Relaxed surfaces of CuVO3 (R3c)

Miller indices refer to the conventional cell with roughly a = 5.0 Å, c = 13.2 Å. A slab's termination, or an adsorbate's site, needn't be the most stable one. Unless it was free, the lattice is the bulk crystal's, which may come from another functional.

A (01-15) slab (10 Cu, 30 O and 10 V atoms), relaxed in r2SCAN with the first 20 atoms held:
50
Lattice="5.0093 0 0 2.5047 8.5458 0 0 0 25.8391" pbc="T T F"
O 3.456 3.013 10.749
Cu 2.505 8.157 11.142
O 6.569 6.341 11.344
V 2.505 4.879 11.363
O 0.608 1.628 11.622
O 4.058 5.451 11.905
Cu 2.505 2.049 12.298
O 3.45 0.233 12.5
V 5.009 7.316 12.519
O 1.897 4.065 12.778
O 3.456 7.888 13.061
Cu 5.009 4.487 13.454
V 5.009 1.208 13.676
O 4.064 2.671 13.657
O 5.617 6.503 13.934
O 1.553 1.78 14.218
Cu 2.505 6.925 14.61
V 2.505 3.646 14.832
O 3.45 5.108 14.813
O 4.402 0.395 15.09
O 2.852 4.428 7.021
O 3.544 7.263 7.582
Cu 3.148 2.691 7.689
O 2.397 0.938 7.917
V 2.623 5.809 7.949
Cu 0.515 0.528 8.068
O 5.925 6.323 8.133
O 4.896 2.251 8.507
V 5.243 7.966 8.786
O 6.758 8.467 9.392
O 3.131 5.34 9.5
Cu 5.068 5.682 9.897
V 5.013 2.61 10.242
O 5.996 3.992 10.284
O 4.459 7.744 10.339
Cu 2.452 0.323 15.287
O 6.019 4.227 15.433
V 4.982 5.935 16.06
O 3.178 2.758 16.27
O 3.977 7.474 16.267
O 6.464 6.77 16.563
Cu 5.082 3.073 17.007
O 4.567 4.986 17.393
V 2.524 7.985 17.402
O 0.98 1.413 17.468
V 2.61 1.971 17.794
O 3.606 0.592 18.033
Cu 3.02 5.117 18.66
O 2.885 7.013 18.674
O 2.695 3.257 18.879

A (11-20) slab (10 Cu, 30 O and 10 V atoms), relaxed in r2SCAN with the first 16 atoms held:
50
Lattice="5.3959 0 0 0.7455 7.3249 0 0 0 26.4823" pbc="T T F"
O 5.317 1.658 11.344
O 3.869 3.939 11.688
O 2.108 6.713 11.682
O 1.172 3.939 12.289
O 4.806 6.713 12.296
O 2.619 1.658 12.634
V 2.748 0.032 13.241
Cu 0.592 2.089 13.241
V 3.12 3.694 13.241
Cu 0.965 5.751 13.241
O 2.992 5.321 13.849
O 0.799 0.276 14.193
O 4.434 3.05 14.186
O 3.497 0.276 14.794
O 1.736 3.05 14.801
O 5.69 5.321 15.138
O 2.137 0.357 7.094
O 5.148 6.28 7.189
O 2.388 2.895 7.251
Cu 0.88 1.745 7.921
V 3.828 6.763 8.065
Cu 1.163 5.708 8.212
V 3.124 3.395 8.609
O 2.953 5.192 8.576
O 4.781 2.908 8.831
O 0.743 0.27 9.247
O 3.579 0.117 9.68
O 1.907 3.103 9.941
O 5.668 5.209 10.108
Cu 2.811 1.591 10.621
V 0.01 0.046 10.728
V 0.37 3.636 10.789
Cu 3.664 5.711 10.785
Cu 3.292 2.048 15.698
V 0.743 7.298 15.693
V 0.383 3.708 15.754
Cu 3.183 5.254 15.861
O 5.295 1.547 16.374
O 2.28 6.765 16.541
O 3.952 3.779 16.802
O 1.116 3.932 17.236
O 5.154 6.57 17.652
O 2.58 1.53 17.906
V 3.497 7.057 17.873
Cu 0.79 2.045 18.27
V 3.455 3.1 18.418
Cu 1.253 5.407 18.561
O 2.761 6.557 19.231
O 4.775 2.617 19.294
O 2.509 4.019 19.389

A (10-11) slab (12 Cu, 36 O and 12 V atoms), relaxed in r2SCAN with the first 22 atoms held:
60
Lattice="5.3959 0 0 -0.7455 8.874 0 0 0 26.9647" pbc="T T F"
O 3.124 3.332 11.415
O 0.053 7.769 11.415
O 4.944 1.311 11.922
O 1.874 5.748 11.922
V 5.073 2.997 12.339
V 2.002 7.434 12.339
O 2.246 0.583 12.986
O 4.572 5.02 12.986
Cu 2.544 4.322 13.245
Cu -0.526 8.759 13.245
O 0.99 2.995 13.482
O 3.315 7.432 13.482
O 3.688 2.648 13.989
O 0.617 7.085 13.989
V 2.375 1.583 14.406
V 4.7 6.02 14.406
O 0.426 0.844 15.054
O 2.751 5.281 15.054
Cu -0.154 2.908 15.312
Cu 2.172 7.345 15.312
O 3.124 0.505 15.55
O 0.053 4.942 15.55
O 2.565 0.189 7.528
O 0.596 2.039 7.528
O 4.71 4.813 7.631
V 1.938 1.517 8.332
Cu 4.484 2.887 8.278
Cu 2.011 7.434 8.431
O 4.39 7.635 8.73
O 2.648 3.254 8.83
V -0.391 5.92 8.8
O 1.36 5.815 9.159
O 4.211 1.195 9.47
O 1.361 0.881 9.873
O 3.838 5.351 10.017
V 4.428 8.797 10.146
V 2.297 4.294 10.243
O 0.554 3.676 10.914
O 2.804 8.064 10.946
Cu 2.884 1.289 11.177
Cu -0.182 5.815 11.335
O 1.721 2.863 16.123
O 4.044 7.358 16.09
V 5.17 0.09 16.478
V 2.155 4.558 16.515
Cu 2.358 1.433 17.408
O 3.483 4.27 17.45
O 0.488 8.678 17.536
O 1.392 5.896 17.56
O 4.291 1.087 17.757
Cu 4.975 4.985 18.34
V 0.837 7.21 18.623
O 0.362 3.257 19.002
V 4.782 1.841 19.385
O 4.805 6.652 19.359
Cu 2.013 2.811 19.549
O 1.958 7.538 19.783
Cu 3.671 8.09 20.075
O 0.207 0.653 20.236
O 3.508 2.332 20.363

A (21-31) slab (14 Cu, 42 O and 14 V atoms), relaxed in r2SCAN with the first 26 atoms held:
70
Lattice="5.3959 0 0 -1.5797 11.2692 0 0 0 26.1557" pbc="T T F"
O 2.992 5.879 10.907
Cu 0.592 2.593 11.033
O -1.154 8.313 11.322
V 2.748 0.587 11.49
O 4.434 3.741 11.741
Cu -1.36 10.292 11.847
O 0.294 6.166 12.164
O 1.736 3.877 12.34
V 0.795 8.286 12.304
O 0.799 1.038 12.364
O 0.667 10.007 12.535
Cu 3.663 6.721 12.661
O 3.497 1.171 12.95
V 0.423 4.715 13.118
O 2.108 7.868 13.369
Cu 3.29 3.15 13.475
O 3.365 10.294 13.792
V 0.05 1.144 13.932
O 3.869 5.165 13.992
O -0.59 8.005 13.968
O -0.079 2.865 14.163
Cu 1.338 10.848 14.289
O 1.172 5.299 14.578
V 3.493 8.843 14.746
O 1.363 0.726 14.997
Cu 0.965 7.277 15.103
O 2.408 3.666 7.059
O 0.128 5.458 7.091
O 0.559 8.467 7.16
O -0.051 2.612 7.371
Cu 3.429 2.108 7.525
Cu 3.541 5.28 7.578
V 0.886 3.876 7.811
O 3.66 0.234 7.885
V 0.67 6.99 7.92
Cu 0.463 10.195 7.873
O 2.314 6.657 8.397
O 0.956 0.091 8.901
O 3.211 9.069 8.85
V 3.191 10.793 8.979
O 3.95 4.126 9.195
O -0.465 6.98 9.255
O 1.261 3.947 9.605
V 3.267 7.659 10.022
Cu 0.401 5.565 10.266
O 2.601 1.973 10.561
V 3.111 4.14 10.614
O 2.56 11.013 10.675
O 1.645 8.157 10.789
O 2.688 3.308 15.439
V 3.108 5.206 15.508
O 3.977 0.821 15.631
O 1.595 9.143 15.683
O 3.001 6.902 15.843
O -1.21 9.438 16.158
V 2.867 1.926 16.502
O 4.672 4.833 16.467
Cu 0.11 3.037 16.646
Cu -0.828 11.206 16.784
O 1.303 1.694 17.3
V 1.129 8.946 17.41
O 0.216 7.272 17.519
O 1.968 5.001 17.575
Cu 3.844 7.829 17.632
O 3.831 2.535 17.742
V 0.339 5.482 17.792
O 0.384 10.271 18.04
O 2.431 8.669 18.394
Cu 3.442 4.305 18.587
O -0.315 5.038 19.244
